Relaxed structures: amorphous Ga10Si10Te58Se22

A learned potential made each cell by melting and quenching, and DFT then relaxed it at 0 K.

A cell of the glass, with its volume free (10 Ga, 22 Se, 10 Si and 58 Te atoms), relaxed in r2SCAN+rVV10:
100
Lattice="15.1 0 0 0 15.1 0 0 0 15.1" pbc="T T T"
Ga 6.41 0.86 0.241
Te 5.148 13.662 0.378
Te 9.133 12.717 0.473
Te 1.007 0.252 0.673
Ga 12.983 2.034 0.833
Ga 11.747 13.067 0.808
Te 6.563 8.873 0.903
Te 3.37 3.613 1.033
Te 5.119 5.727 1.279
Te 10.956 3.69 1.395
Te 12.13 7.188 1.645
Se 0.106 2.426 1.668
Ga 9.97 1.306 1.806
Te 13.322 11.315 1.937
Te 2.479 11.389 1.986
Te 3.012 7.778 2.225
Te 0.98 5.946 2.345
Te 14.506 8.309 2.32
Te 12.183 0.012 2.394
Te 6.317 2.251 2.483
Te 8.318 11.254 2.853
Te 5.812 13.28 3.167
Te 1.278 13.528 3.318
Te 3.727 0.153 3.568
Te 8.347 0.795 3.68
Si 11.403 6.218 3.897
Se 9.105 6.467 3.866
Te 4.202 10.845 4.125
Te 12.239 3.848 4.283
Te 9.484 12.554 5.054
Se 2.102 3.857 5.199
Te 2.844 8.415 5.172
Te 6.878 9.02 5.196
Te 10.981 9.596 5.385
Te 0.46 9.79 5.514
Se 0.102 0.52 5.553
Se 12.316 7.386 5.622
Si 9.099 7.896 5.69
Te 4.347 0.714 6.304
Te 7.121 13.155 6.28
Ga 1.972 1.743 6.406
Te 5.47 5.129 6.483
Se 13.595 12.558 6.634
Te 7.951 2.883 6.737
Te 15.045 5.975 6.655
Te 12.78 3.998 7.068
Si 0.227 13.995 7.143
Te 10.582 1.91 7.185
Te 2.544 12.931 7.3
Si 1.809 4.407 7.369
Te 6.585 10.566 7.582
Te 9.469 6.553 7.774
Te 1.465 10.479 8.014
Se 3.591 5.672 8.232
Ga 6.984 6.212 8.34
Se 1.401 2.602 8.6
Te 14.143 7.782 8.644
Si 13.184 12.928 8.876
Ga 7.061 2.453 9.144
Se 10.185 9.735 9.171
Se 14.614 14.655 9.241
Se 4.744 1.783 9.264
Se 11.017 13.396 9.364
Te 5.755 8.249 9.486
Te 10.726 2.151 9.937
Ga 4.451 4.039 10.045
Se 6.843 4.649 10.243
Se 7.33 11.822 10.207
Se 13.531 11.129 10.268
Si 11.26 11.343 10.37
Te 8.459 0.72 10.478
Te 0.794 7.039 10.605
Se 14.026 3.473 10.761
Si 8.737 10.126 10.897
Te 2.841 10.62 11.23
Te 11.808 6.69 11.291
Si 14.075 5.596 11.65
Te 7.556 8.043 11.682
Te 3.902 13.106 11.777
Se 3.181 4.859 11.881
Se 10.22 11.052 12.401
Te 6.437 12.542 12.647
Si 14.503 2.843 12.908
Te 1.478 1.329 13.005
Te 9.101 3.389 12.969
Te 5.746 2.035 13.09
Se 14.098 9.532 13.432
Ga 1.342 10.041 13.352
Ga 3.4 3.142 13.511
Se 12.77 1.579 13.582
Te 11.053 5.319 13.633
Se 12.724 13.079 13.726
Te 14.854 5.088 14.012
Te 4.887 9.684 13.967
Te 6.956 4.98 14.053
Te 2.701 7.92 14.213
Se 1.158 12.207 14.466
Te 9.01 0.412 14.589
Si 14.071 11.482 14.612
Te 8.65 7.262 14.726

A cell of the glass, with its volume free (10 Ga, 22 Se, 10 Si and 58 Te atoms), relaxed in r2SCAN+rVV10:
100
Lattice="15.0374 0 0 0 15.0374 0 0 0 15.0374" pbc="T T T"
Ga 0.909 13.845 0.025
Te 13.789 4.622 0.219
Te 6.395 0.747 0.549
Te 0.175 8.941 0.724
Te 10.298 14.726 0.802
Te 0.749 1.296 0.959
Si 5.834 13.472 1.399
Te 4.094 10.261 1.484
Te 12.258 11.533 1.542
Te 8.037 12.186 1.699
Se 1.679 5.184 1.895
Te 6.942 4.752 2.209
Te 5.618 7.285 2.183
Te 12.333 7.424 2.202
Se 1.276 12.861 2.178
Ga 14.752 11.126 2.355
Te 11.038 3.411 2.627
Ga 0.842 7.339 2.68
Te 9.937 5.911 2.789
Te 4.163 1.971 2.877
Se 4.552 13.364 3.315
Te 8.038 8.665 3.707
Te 11.649 9.82 3.706
Se 13.982 6.703 4.03
Te 13.342 14.636 4.148
Ga 1.843 4.665 4.231
Te 11.096 12.928 4.203
Te 7.736 0.343 4.349
Te 2.702 8.325 4.26
Si 5.191 0.231 4.397
Te 7.702 11.375 4.353
Te 4.409 3.99 4.774
Se 0.725 2.51 4.921
Te 14.465 10.456 4.893
Te 1.908 11.92 5.36
Te 10.466 2.848 5.635
Ga 11.99 0.768 6.073
Te 1.669 6.516 6.072
Ga 8.771 7.712 6.076
Ga 2.94 2.305 6.233
Se 7.942 5.451 6.167
Se 11.21 7.827 6.329
Se 4.159 0.258 6.426
Si 8.066 14.66 6.75
Te 0.342 14.005 6.797
Te 10.497 13.724 6.949
Si 0.013 3.085 7.095
Se 5.061 7.443 7.129
Te 13.66 5.2 7.184
Te 3.453 10.986 7.494
Te 6.587 12.94 7.722
Si 6.471 5.838 7.832
Se 8.031 1.582 7.892
Se 8.298 9.167 7.912
Te 11.259 4.124 7.979
Te 13.689 1.169 8.061
Se 1.974 3.266 8.211
Se 5.37 3.856 8.302
Si 10.474 8.73 8.298
Te 1.708 9.253 8.668
Se 11.578 10.553 9.159
Ga 4.062 8.031 9.268
Te 1.746 13.854 9.286
Te 14.514 12.369 9.817
Si 7.657 0.723 9.981
Se 7.295 6.177 9.968
Se 10.856 7.25 10.049
Se 5.459 9.841 9.97
Te 8.558 13.355 10.117
Te 11.142 1.434 10.325
Si 5.43 4.882 10.333
Te 5.203 0.757 10.579
Si 12.101 9.009 10.796
Te 14.298 5.158 10.943
Se 3.639 6.198 10.858
Se 14.312 8.599 10.969
Te 8.776 2.499 11.379
Te 10.97 14.037 11.608
Te 14.23 2.565 11.747
Te 1.742 1.487 12.009
Te 5.584 3.042 12.157
Ga 4.736 9.837 12.206
Te 14.293 11.289 12.387
Se 2.453 9.431 12.581
Te 5.863 7.411 13.067
Te 11.397 9.88 13.105
Se 6.051 11.547 13.258
Te 14.028 6.601 13.363
Te 2.902 13.394 13.469
Te 10.138 7.538 14.016
Te 8.274 14.477 13.972
Se 13.805 13.359 14.05
Te 12.213 1.03 14.431
Te 2.489 2.626 14.369
Te 11.15 3.696 14.743
Te 7.715 4.18 14.742
Te 7.737 8.616 14.783
Ga 2.679 8.878 14.843
Si 4.611 12.197 14.88
Te 3.936 6.397 14.997

A cell of the glass, with its volume free (10 Ga, 22 Se, 10 Si and 58 Te atoms), relaxed in r2SCAN+rVV10:
100
Lattice="15.0159 0 0 0 15.0159 0 0 0 15.0159" pbc="T T T"
Te 3.683 7.662 0.048
Te 13.519 3.834 0.591
Ga 6.955 9.274 0.697
Te 10.741 12.419 0.662
Si 8.979 1.773 0.817
Te 1.405 0.991 1.128
Te 4.536 9.952 1.34
Te 0.808 10.477 1.365
Te 6.56 2.295 1.531
Te 3.164 13.892 1.594
Te 12.532 6.22 1.706
Te 6.722 13.974 1.713
Te 2.664 3.445 1.921
Te 7.015 5.175 1.864
Te 10.403 9.152 2.344
Te 12.963 13.362 2.271
Ga 9.263 13.861 2.347
Se 10.315 1.004 2.464
Te 14.8 7.511 2.54
Se 7.937 8.518 2.749
Te 13.458 10.594 2.757
Te 4.187 6.074 3.224
Te 1.917 12.18 3.318
Te 0.168 4.422 4.219
Te 5.832 13.825 4.371
Te 7.257 3.725 4.482
Se 3.477 2.048 4.714
Te 9.245 12.702 4.768
Te 0.033 0.415 4.9
Ga 4.658 4.14 5.016
Te 2.189 7.192 4.966
Te 11.24 6.133 5.173
Te 12.012 12.899 5.304
Si 1.359 2.454 5.493
Te 7.904 0 5.68
Te 4.262 8.995 5.672
Si 13.316 4.786 5.933
Te 9.374 9.241 5.884
Te 0.525 10.068 5.942
Se 7.579 5.739 6.139
Te 12.133 9.018 6.3
Se 12.22 2.974 6.698
Te 3.084 13.019 6.661
Si 2.758 10.52 6.991
Ga 14.078 1.515 7.107
Se 4.239 4.823 7.271
Se 14.357 6.324 7.267
Te 14.595 12.371 7.403
Se 1.077 2.734 7.715
Te 10.347 5.992 7.838
Te 11.951 11.496 7.837
Si 6.419 4.765 7.858
Te 8.647 10.735 8.06
Se 7.514 2.765 8.273
Se 10.734 14.887 8.276
Te 5.29 13.363 8.366
Si 12.63 6.603 8.735
Te 13.238 14.877 8.983
Te 5.014 7.774 9.505
Te 2.673 10.175 9.513
Te 4.055 1.928 9.663
Se 1.532 6.186 9.682
Se 6.732 5.826 9.825
Se 12.894 8.534 9.962
Si 6.51 2.033 10.234
Se 12.867 4.816 10.167
Te 8.976 8.993 10.209
Ga 3.751 12.495 10.309
Te 1.652 14.223 10.419
Si 9.992 15.014 10.446
Te 7.472 14.676 10.505
Si 14.994 5.239 11.038
Se 10.708 2.023 11.155
Ga 3.153 6.793 11.338
Te 6.523 9.394 11.312
Se 0.372 3.048 11.397
Te 14.988 12.298 11.584
Se 10.697 13.165 11.574
Ga 2.752 2.902 11.701
Se 6.928 3.202 12.149
Te 10.766 5.967 12.103
Si 12.69 7.64 12.087
Ga 9.049 2.359 12.807
Se 14.624 6.656 12.828
Te 2.79 8.971 12.764
Te 4.432 12.191 12.828
Te 3.916 4.87 12.941
Te 2.203 0.572 13.181
Te 4.864 14.876 13.25
Te 12.523 9.627 13.582
Ga 10.877 14.262 13.711
Te 13.085 0.589 13.86
Se 8.614 0.24 14.087
Te 8.329 10.881 14.148
Te 14.465 13.21 14.135
Se 9.485 6.834 14.298
Te 6.64 6.956 14.331
Ga 10.216 9.115 14.677
Se 9.922 3.501 14.755
Te 1.1 4.473 14.87

A cell of the glass, with its volume free (10 Ga, 22 Se, 10 Si and 58 Te atoms), relaxed in r2SCAN+rVV10:
100
Lattice="14.9315 0 0 0 14.9315 0 0 0 14.9315" pbc="T T T"
Ga 0.865 4.292 0.023
Te 12.983 7.572 0.021
Ga 6.625 2.112 0.072
Si 10.479 7.235 0.216
Ga 8.989 14.409 0.345
Te 12.322 1.022 0.666
Te 5.086 4.307 0.669
Te 5.409 10.18 1.024
Te 12.929 10.122 1.066
Te 11.277 13.41 1.098
Te 7.256 6.317 1.338
Te 9.217 9.108 1.416
Te 9.794 5.142 1.455
Te 8.429 1.533 1.799
Te 3.909 7.973 1.851
Ga 2.277 1.664 2.007
Se 0.663 14.782 2.299
Se 1.51 3.993 2.419
Se 1.666 11.11 2.584
Se 4.231 13.549 2.675
Se 14.876 7.692 3.245
Si 2.093 13.28 3.266
Te 4.417 1.122 3.395
Si 13.161 9.219 3.397
Te 4.878 4.303 3.627
Te 12.758 4.614 3.976
Te 9.483 12.263 4.044
Se 11.206 8.224 4.098
Te 7.459 4.105 4.475
Te 5.3 10.611 4.543
Ga 0.41 4.143 4.609
Te 5.278 7.775 4.553
Te 11.886 0.445 4.718
Si 0.887 11.026 4.737
Se 13.527 10.987 4.818
Se 7.629 0.686 5.067
Si 9.61 14.458 5.311
Se 0.678 1.902 5.383
Si 0.577 7.569 5.434
Si 12.099 6.629 5.488
Te 7.938 6.746 5.501
Se 1.655 13.01 5.525
Se 1.907 5.777 5.593
Te 7.477 11.497 5.91
Te 11.416 2.949 5.985
Se 1.827 9.393 6.053
Se 13.721 7.443 6.853
Te 10.367 5.804 7.068
Si 7.546 0.63 7.344
Si 1.367 2.403 7.491
Se 9.422 14.204 7.639
Se 3.437 3.347 7.695
Te 13.072 13.208 7.71
Te 4.822 8.281 7.969
Te 8.047 9.011 7.962
Se 14.47 3.703 8.079
Te 10.752 9.747 8.113
Te 5.58 14.284 8.247
Te 7.617 2.995 8.286
Te 1.644 0.211 8.732
Ga 3.969 1.353 8.942
Te 14.532 10.935 8.91
Te 10.86 1.744 9.129
Te 13.395 0.488 9.248
Te 1.864 6.617 9.405
Te 8.123 6.641 9.619
Te 4.446 10.5 9.686
Si 0.11 4.878 9.941
Te 5.357 6.486 10.047
Te 13.01 6.275 10.531
Ga 6.973 2.094 10.648
Te 0.212 8.483 10.63
Te 10.638 10.036 10.846
Te 11.555 3.759 11.04
Te 7.561 14.424 10.974
Se 4.576 2.103 11.175
Te 6.592 10.264 11.378
Se 3.578 13.212 11.403
Se 0.853 3.417 11.518
Te 14.194 11.679 11.549
Te 11.556 12.544 11.453
Ga 5.154 14.845 12.194
Te 1.459 14.548 12.381
Ga 13.637 2.952 12.544
Se 5.937 5 12.698
Te 9.542 0.506 12.832
Te 9.634 7.074 12.784
Te 8.024 3.108 12.873
Te 13.44 0.38 13.099
Te 2.512 10.706 13.067
Te 1.758 6.294 13.404
Te 5.399 8.762 13.425
Ga 7.224 6.795 13.643
Te 9.046 10.601 14.008
Te 2.633 2.393 14.418
Se 5.289 0.151 14.548
Se 13.421 4.069 14.649
Te 7.184 12.603 14.621
Te 1.289 12.79 14.561
Te 1.619 8.655 14.864

A cell of the glass, with its volume free (10 Ga, 22 Se, 10 Si and 58 Te atoms), relaxed in r2SCAN+rVV10:
100
Lattice="15.0798 0 0 0 15.0798 0 0 0 15.0798" pbc="T T T"
Te 7.341 3.156 0.039
Te 1.973 11.204 0.313
Te 13.846 14.17 0.495
Te 7.34 14.142 0.608
Te 4.802 12.819 0.659
Se 3.958 2.047 1.022
Te 12.761 11.24 1.15
Te 8.252 6.851 1.317
Te 9.765 2.882 1.468
Si 5.907 2.713 2.041
Se 9.181 10.751 1.99
Te 12.098 8.622 2.078
Ga 0.076 10.823 2.164
Te 14.807 8.091 2.352
Se 0.731 1.108 2.532
Te 5.038 9.677 2.522
Si 2.978 0.953 2.763
Te 10.328 14.526 2.834
Te 1.951 5.365 2.856
Te 9.957 5.302 2.954
Se 6.615 0.78 3.108
Te 3.734 13.623 3.11
Te 12.24 1.425 3.276
Se 5.97 4.551 3.342
Si 8.798 1.397 3.407
Ga 7.356 10.437 3.521
Se 0.547 11.78 4.287
Ga 3.813 4.427 4.399
Te 15.046 4.507 4.687
Ga 0.902 2.017 4.768
Se 3.407 1.989 4.797
Te 11.204 11.369 4.9
Se 7.306 12.4 4.963
Te 7.249 8.309 5.107
Te 13.882 8.209 5.159
Te 13.502 12.902 5.234
Te 9.971 7.576 5.255
Te 4.25 9.831 5.285
Se 8.892 2.378 5.394
Ga 11.249 1.926 5.672
Si 5.433 11.921 6.141
Te 3.94 13.976 6.315
Se 3.745 5.16 6.643
Te 0.262 0.459 6.688
Te 12.513 3.902 6.755
Ga 1.371 5.229 6.936
Se 11.263 14.925 6.933
Te 11.475 9.559 7.023
Te 0.695 7.811 7.073
Te 9.612 5.806 7.491
Te 1.587 11.042 7.603
Ga 14.325 2.463 7.978
Te 8.394 10.558 8.076
Te 12.713 11.879 8.405
Te 5.757 11.432 8.622
Se 6.816 0.055 8.739
Te 7.326 6.635 8.688
Te 2.977 13.122 8.797
Se 0.752 4.021 8.934
Si 11.189 0.758 8.979
Se 9.778 2.56 9.133
Te 4.186 8.515 9.584
Ga 15.023 11.096 9.591
Se 13.317 1.066 9.83
Te 3.689 2.021 9.855
Si 8.477 0.913 10.048
Te 8.434 8.74 10.142
Te 11.965 8.38 10.396
Se 10.115 14.425 10.438
Si 5.631 0.578 10.639
Te 3.214 6.202 10.698
Te 11.336 11.085 10.727
Te 12.845 5.132 10.915
Te 14.691 8.82 11.009
Se 0.123 12.907 11.089
Te 3.059 10.324 11.357
Ga 13.146 2.666 11.703
Se 7.309 1.553 11.881
Te 4.33 13.992 12.013
Te 5.285 5.151 12.163
Te 3.048 3.069 12.311
Ga 13.383 12.084 12.374
Se 9.076 5.831 12.515
Te 5.414 11.432 12.521
Si 11.168 4.865 12.784
Te 0.304 1.85 12.966
Se 11.195 2.598 13.095
Te 12.129 14.11 13.408
Te 0.222 6.04 13.588
Te 8.303 12.515 13.628
Te 13.892 9.913 13.682
Se 10.085 9.295 13.778
Si 9.773 7.066 14.354
Te 2.498 7.512 14.424
Se 11.79 6.054 14.657
Te 6.362 8.9 14.743
Te 1.351 13.825 14.669
Te 4.366 5.645 14.858
Si 8.395 10.324 14.956
Te 0.395 3.725 15.074

A cell of the glass, with its volume free (10 Ga, 22 Se, 10 Si and 58 Te atoms), relaxed in r2SCAN+rVV10:
100
Lattice="14.9677 0 0 0 14.9677 0 0 0 14.9677" pbc="T T T"
Si 10.646 10.247 0.12
Te 3.581 3.842 0.202
Te 7.042 8.997 0.287
Te 2.728 14.056 0.347
Te 6.214 4.833 0.42
Te 6.863 0.352 0.459
Te 0.146 0.203 0.617
Se 13.603 7.813 1.438
Se 11.211 13.944 1.549
Te 9.604 5.916 1.594
Te 1.789 10.034 1.589
Te 4.896 11.663 1.618
Si 10.343 1.111 1.813
Te 7.196 13.059 2.1
Ga 8.777 8.287 2.217
Se 10.475 10.017 2.332
Te 2.208 5.142 2.461
Ga 11.991 6.273 2.505
Se 8.198 1.308 2.567
Se 13.139 4.107 2.587
Te 4.397 6.746 3.303
Te 1.074 12.247 3.264
Se 5.443 3.176 3.518
Te 2.089 0.76 3.606
Ga 2.661 8.671 3.663
Ga 3.637 12.318 3.892
Te 11.316 1.922 4.006
Ga 3.093 3.188 4.013
Te 7.386 8.478 4.425
Te 12.766 13.064 4.487
Te 14.388 1.236 4.67
Te 0.658 7.428 4.891
Te 14.294 3.96 5.026
Te 11.82 7.165 5.004
Te 10.402 14.394 5.031
Te 4.296 14.588 5.005
Se 9.418 4.641 5.209
Te 13.661 9.313 5.273
Te 3.9 10.184 5.479
Ga 9.119 6.994 5.646
Si 5.445 3.45 5.773
Te 7.162 12.936 6.053
Se 3.266 3.373 6.401
Te 1.338 11.084 6.517
Se 7.031 1.993 6.594
Se 6.202 5.42 6.671
Si 8.02 4.034 6.873
Te 13.474 12.5 7.111
Te 9.408 11.354 7.166
Te 2.289 6.914 7.711
Te 11.63 1.469 7.793
Te 4.985 12.779 7.829
Se 9.126 7.542 8.039
Te 0.262 3.543 8.214
Se 12.21 5.471 8.192
Ga 13.529 14.793 8.468
Te 1.598 9.412 8.802
Te 0.895 0.945 8.93
Si 12.794 3.366 8.912
Se 8.865 3.83 8.969
Si 10.074 5.74 9.043
Te 11.556 9.743 8.987
Te 4.627 0.18 9.439
Si 8.433 11.882 9.434
Te 5.974 6.852 9.646
Te 6.108 10.921 9.601
Se 8.528 14.102 9.738
Te 3.395 5.996 10.077
Te 13.719 11.115 10.274
Te 12.318 13.527 10.533
Se 13.808 6.774 10.641
Te 9.7 10.324 11
Te 2.476 13.151 10.977
Ga 6.648 14.724 11.108
Se 12.505 3.144 11.18
Se 10.147 6.126 11.299
Si 12.277 5.374 11.671
Te 7.516 2.091 11.908
Te 6.356 8.114 12.1
Te 3.859 2.132 12.22
Te 1.049 2.38 12.172
Te 3.43 9.801 12.516
Te 6.466 5.36 12.718
Te 14.764 8.031 12.694
Te 1.131 11.519 12.849
Ga 3.675 14.522 12.9
Se 9.868 13.737 12.99
Te 13.733 14.516 13.004
Se 5.893 13.521 13.079
Ga 8.922 0.896 13.699
Te 1.65 5.97 13.668
Se 10.84 8.376 13.752
Se 12.626 5.234 13.91
Te 8.398 11.138 14.145
Si 11.71 13.597 14.307
Si 12.826 7.456 14.366
Se 12.468 11.445 14.411
Te 3.307 8.029 14.62
Te 10.675 2.476 14.751
Te 0.343 2.89 14.85
